Relaxed crystal structures

Tl4InTe3 (I4/mcm), relaxed in r2SCAN+rVV10:
{"group": "I4/mcm", "cell": {"a": 8.914, "c": 12.582}, "sites": [["Tl", "16l", 0.1463, 0.6463, 0.1609], ["In", "4c", 0, 0, 0], ["Te", "4a", 0, 0, 0.25], ["Te", "8h", 0.3375, 0.8375, 0]]}

Tl3InTe3 (P-1), relaxed in r2SCAN+rVV10:
{"group": "P-1", "cell": {"a": 7.925, "b": 7.405, "c": 10.249, "alpha": 88.03, "beta": 102.73, "gamma": 124.24}, "sites": [["In", "2i", 0.1821, 0.1492, 0.1654], ["Te", "2i", 0.7713, 0.7562, 0.1013], ["Te", "2i", 0.1423, 0.4588, 0.2726], ["Te", "2i", 0.5357, 0.1763, 0.3138], ["Tl", "2i", 1.0452, 0.313, 0.5812], ["Tl", "2i", 0.711, 0.2781, 1.02], ["Tl", "2i", 0.6045, 0.8009, 0.413]]}

Tl5InTe4 (P4/nbm), relaxed in r2SCAN+rVV10:
{"group": "P4/nbm", "origin": 1, "cell": {"a": 8.857, "c": 10.009}, "sites": [["Tl", "2a", 0, 0, 0], ["In", "2c", 0, 0.5, 0], ["Te", "8m", 0.1662, 0.6662, 0.1849], ["Tl", "8m", 0.1366, 0.6366, 0.6327]]}

Tl5InTe4 (P-1), relaxed in r2SCAN+rVV10:
{"group": "P-1", "cell": {"a": 11.252, "b": 7.789, "c": 8.113, "alpha": 99.62, "beta": 94.65, "gamma": 84.34}, "sites": [["Tl", "2i", 0.5988, 0.7599, -0.0385], ["In", "2i", 0.7712, 0.2494, 0.0096], ["Te", "2i", 0.8529, 0.5664, 0.1717], ["Te", "2i", 0.6728, 0.1033, 0.2537], ["Te", "2i", 0.0952, 0.9938, 0.2203], ["Te", "2i", 0.4255, 0.6694, 0.2169], ["Tl", "2i", 0.9191, 0.2344, 0.4825], ["Tl", "2i", 0.6518, 0.505, 0.4364], ["Tl", "2i", 0.3581, 1.0548, 0.402], ["Tl", "2i", 0.1291, 0.4037, 0.2134]]}

Tl3PbInTe3 (Fmm2), relaxed in r2SCAN+rVV10:
{"group": "Fmm2", "cell": {"a": 12.675, "b": 13.019, "c": 12.41}, "sites": [["In", "8c", 0, 0.1489, 0.152], ["Tl", "8c", 0, 0.1743, 0.8577], ["Tl", "16e", 0.1444, 0.3366, 0.0261], ["Pb", "8d", 0.2502, 0, 0.2702], ["Te", "4a", 0, 0, 0.3426], ["Te", "4a", 0, 0, 0.6792], ["Te", "8d", 0.1608, 0, 0.0264], ["Te", "8b", 0.25, 0.25, 0.2676]]}

Tl4AgInTe4 (I222), relaxed in PBEsol:
{"group": "I222", "cell": {"a": 7.142, "b": 13.764, "c": 6.832}, "sites": [["In", "2a", 0, 0, 0], ["Ag", "2c", 0, 0, 0.5], ["Te", "8k", 0.2169, 0.12, 0.2447], ["Tl", "8k", 0.1803, 0.3632, 0.2379]]}

Tl2Ag3InTe4 (P42/mcm), relaxed in r2SCAN+rVV10:
{"group": "P4_2/mcm", "cell": {"a": 6.205, "c": 15.155}, "sites": [["In", "2b", 0, 0, 0.25], ["Ag", "2d", 0.5, 0.5, 0.25], ["Ag", "4e", 0, 0.5, 0.25], ["Te", "8o", 0.2465, 0.2465, 0.1271], ["Tl", "4j", 0.2392, 0.2392, 0.5]]}

Cs2Ag3InTe4 (P42/mcm), relaxed in r2SCAN+rVV10:
{"group": "P4_2/mcm", "cell": {"a": 6.481, "c": 15.618}, "sites": [["In", "2b", 0, 0, 0.25], ["Ag", "2d", 0.5, 0.5, 0.25], ["Ag", "4e", 0, 0.5, 0.25], ["Te", "8o", 0.2451, 0.2451, 0.1384], ["Cs", "4j", 0.2536, 0.2536, 0.5]]}

Tl4InTe3 (P1), relaxed in PBEsol:
{"group": "P1", "cell": {"a": 8.749, "b": 8.729, "c": 8.857, "alpha": 60.56, "beta": 60.66, "gamma": 90.43}, "sites": [["In", "1a", 0, 0, 0], ["In", "1a", 0.9881, 0.4926, 0.3046], ["Tl", "1a", 0.5002, 0.5005, -0.0004], ["Tl", "1a", 0.688, 0.1972, 0.3219], ["Tl", "1a", 0.1948, 0.9885, 0.3215], ["Tl", "1a", 0.4833, 0.6855, 0.3187], ["Tl", "1a", 0.3131, 0.8013, 0.676], ["Tl", "1a", 0.008, 0.5124, 0.6703], ["Tl", "1a", 0.5207, 0.3128, 0.6817], ["Tl", "1a", 0.8114, 0.0216, 0.6738], ["Te", "1a", 0.7622, 0.759, 0.4743], ["Te", "1a", 0.234, 0.2356, 0.5267], ["Te", "1a", 0.3211, 0.8432, 0.0074], ["Te", "1a", 0.6677, 0.144, 0.0036], ["Te", "1a", 0.1445, 0.3289, 0.0045], ["Te", "1a", 0.855, 0.6698, -0.0004]]}

Tl2Cu3InTe4 (P42/mcm), relaxed in PBEsol:
{"group": "P4_2/mcm", "cell": {"a": 5.853, "c": 14.863}, "sites": [["In", "2b", 0, 0, 0.25], ["Cu", "2d", 0.5, 0.5, 0.25], ["Cu", "4e", 0, 0.5, 0.25], ["Te", "8o", 0.2686, 0.2686, 0.1331], ["Tl", "4j", 0.226, 0.226, 0.5]]}

Rb2Ag3InTe4 (P42/mcm), relaxed in r2SCAN+rVV10:
{"group": "P4_2/mcm", "cell": {"a": 6.382, "c": 15.357}, "sites": [["In", "2b", 0, 0, 0.25], ["Ag", "2d", 0.5, 0.5, 0.25], ["Ag", "4e", 0, 0.5, 0.25], ["Te", "8o", 0.2456, 0.2456, 0.1337], ["Rb", "4j", 0.2504, 0.2504, 0.5]]}

Tl2Ag3InTe4 (Pmn21), relaxed in PBEsol:
{"group": "Pmn2_1", "cell": {"a": 4.667, "b": 10.533, "c": 11.677}, "sites": [["Tl", "2a", 0, 0.995, 0.321], ["Tl", "2a", 0, 0.5346, 0.1805], ["In", "2a", 0, 0.7855, 0.6144], ["Ag", "2a", 0, 0.4179, 0.8575], ["Ag", "2a", 0, 0.815, 0.0794], ["Ag", "2a", 0, 0.2739, 0.4715], ["Te", "2a", 0, 0.212, 0.7105], ["Te", "2a", 0, 0.6967, 0.8429], ["Te", "2a", 0, 0.0779, 0.0455], ["Te", "2a", 0, 0.5631, 0.4863]]}

Tl2Ag3InTe4 (Pmn21), relaxed in PBEsol:
{"group": "Pmn2_1", "cell": {"a": 4.565, "b": 10.798, "c": 11.588}, "sites": [["Tl", "2a", 0, 1.0456, 0.321], ["Tl", "2a", 0, 0.5122, 0.2297], ["Ag", "2a", 0, 0.8269, 0.6397], ["Ag", "2a", 0, 0.3635, 0.9071], ["In", "2a", 0, 0.834, 0.0666], ["Ag", "2a", 0, 0.3285, 0.498], ["Te", "2a", 0, 0.2094, 0.7196], ["Te", "2a", 0, 0.7031, 0.8486], ["Te", "2a", 0, 0.0884, 0.0319], ["Te", "2a", 0, 0.5859, 0.525]]}

Tl2Ag3InTe4 (Pmn21), relaxed in r2SCAN+rVV10:
{"group": "Pmn2_1", "cell": {"a": 4.692, "b": 10.609, "c": 11.858}, "sites": [["Tl", "2a", 0, 0.9898, 0.321], ["Tl", "2a", 0, 0.5292, 0.1809], ["In", "2a", 0, 0.7849, 0.6128], ["Ag", "2a", 0, 0.418, 0.8569], ["Ag", "2a", 0, 0.8131, 0.077], ["Ag", "2a", 0, 0.2735, 0.469], ["Te", "2a", 0, 0.2151, 0.7069], ["Te", "2a", 0, 0.702, 0.8387], ["Te", "2a", 0, 0.0794, 0.0489], ["Te", "2a", 0, 0.5658, 0.4861]]}

Tl2Ag3InTe4 (Pmc21), relaxed in r2SCAN+rVV10:
{"group": "Pmc2_1", "cell": {"a": 4.645, "b": 11.914, "c": 10.69}, "sites": [["Tl", "2a", 0, 0.0608, 0.2925], ["Tl", "2b", 0.5, 0.4311, 0.745], ["In", "2a", 0, 0.3446, 0.0624], ["Ag", "2b", 0.5, 0.1014, 0.8922], ["Ag", "2a", 0, 0.7943, 0.0667], ["Ag", "2b", 0.5, 0.6997, 0.9609], ["Te", "2a", 0, 0.4383, 0.4636], ["Te", "2b", 0.5, 0.074, 0.5593], ["Te", "2a", 0, 0.7771, 0.3387], ["Te", "2b", 0.5, 0.7258, 0.6929]]}

Tl2Ag3InTe4 (P-3m1), relaxed in r2SCAN+rVV10:
{"group": "P-3m1", "cell": {"a": 9.24, "c": 8.166}, "sites": [["Tl", "1a", 0, 0, 0], ["Tl", "3e", 0.5, 0, 0], ["In", "2d", "1/3", "2/3", 0.3772], ["Ag", "6i", 0.1599, 0.8401, 0.6125], ["Te", "2d", "1/3", "2/3", 0.7218], ["Te", "6i", 0.1669, 0.8331, 0.2537]]}

Tl2Ag3InTe4 (P21/m), relaxed in r2SCAN+rVV10:
{"group": "P2_1/m", "cell": {"a": 8.007, "b": 9.244, "c": 8.166, "beta": 90.32}, "sites": [["Tl", "2a", 0, 0, 0], ["Tl", "2e", 0.496, 0.25, 0.0117], ["In", "2e", 0.1604, 0.25, 0.6249], ["Ag", "2e", 0.1837, 0.75, 0.6124], ["Ag", "4f", 0.6567, 0.0128, 0.611], ["Te", "2e", 0.1679, 0.25, 0.2808], ["Te", "2e", 0.1692, 0.75, 0.2523], ["Te", "4f", 0.6677, -0.0043, 0.2529]]}
